Relaxed point defects in Ba2RhTaO6 (Fm-3m)

Each is one defect in a periodic cell, named by the atoms that it adds and removes. Nearby atoms may have rearranged, and its site needn't be the most stable one. Unless it was free, the lattice is the bulk crystal's, which may come from another functional.

K in place of one Ba atom (Ba11KO36Rh6Ta6, charge +1), loosely relaxed in r2SCAN:
60
Lattice="8.1009 4.0504 -4.0504 4.0504 -8.1009 -4.0504 -4.0504 -4.0504 -8.1009" pbc="T T T"
Ba 6.072 -6.099 -14.141
O 2.001 -8.052 -12.175
Rh 4.049 -8.114 -12.154
O 4.041 -6.073 -12.154
O 8.077 -6.109 -12.162
Ta 4.022 -4.096 -12.159
O 6.015 -4.062 -12.177
Rh 8.07 -4.046 -12.175
O 3.968 -2.135 -12.19
O 0.619 -10.426 -12.063
O 6.108 -8.109 -12.133
O -0.009 -8.122 -10.195
Ba 6.067 -6.1 -10.153
O 4.04 -4.061 -10.157
Ba 2.014 -2.024 -10.151
O 4.06 -8.09 -10.09
Ba 2.057 -6.105 -10.107
O -0.089 -4.043 -10.054
O 8.058 -4.045 -10.122
Ba 6.046 -2.03 -10.118
O 3.968 -0.092 -10.094
K 2.097 -10.053 -9.942
O 2.045 -8.054 -8.078
Ta 4.029 -8.131 -8.114
O 4.046 -6.121 -8.099
O 8.079 -6.055 -8.136
O -0.15 -5.967 -8.11
O 1.998 -4.094 -8.102
Rh 4.065 -4.064 -8.094
Ta 8.081 -4.054 -8.134
O 10.031 -4.125 -8.142
Ta 0.132 -3.977 -8.083
O 6.085 -4.032 -8.133
O 0.064 -2.055 -8.119
O 8.097 -2.078 -8.14
O 4.043 -2 -8.071
Ta 4.058 0.008 -8.13
O 6.047 -0.022 -8.115
O -2.337 -3.393 -8.031
Ba 6.119 -6.023 -6.209
O 4.025 -8.13 -6.106
Ba 2.009 -6.118 -6.098
O -0.018 -4.06 -6.144
O 8.096 -4.053 -6.136
Ba 2.019 -1.974 -6.062
Ba 6.094 -2.003 -6.119
O 8.095 -0.05 -6.062
O 4.055 -0.013 -6.108
Ba 6.045 1.989 -6.136
O 4.057 -4.121 -6.008
O 2.138 -4.209 -4.06
Rh 0.009 -4.077 -4.077
Ta 4.129 -3.909 -4.034
O 0.047 -2.009 -4.027
O 4.011 -2.046 -4.047
O 6.086 -0.053 -4.041
O 1.979 0.004 -4.047
Rh 4.028 0.016 -4.047
Rh 7.991 3.932 -4.049
Ba 1.977 -2.054 -2.041
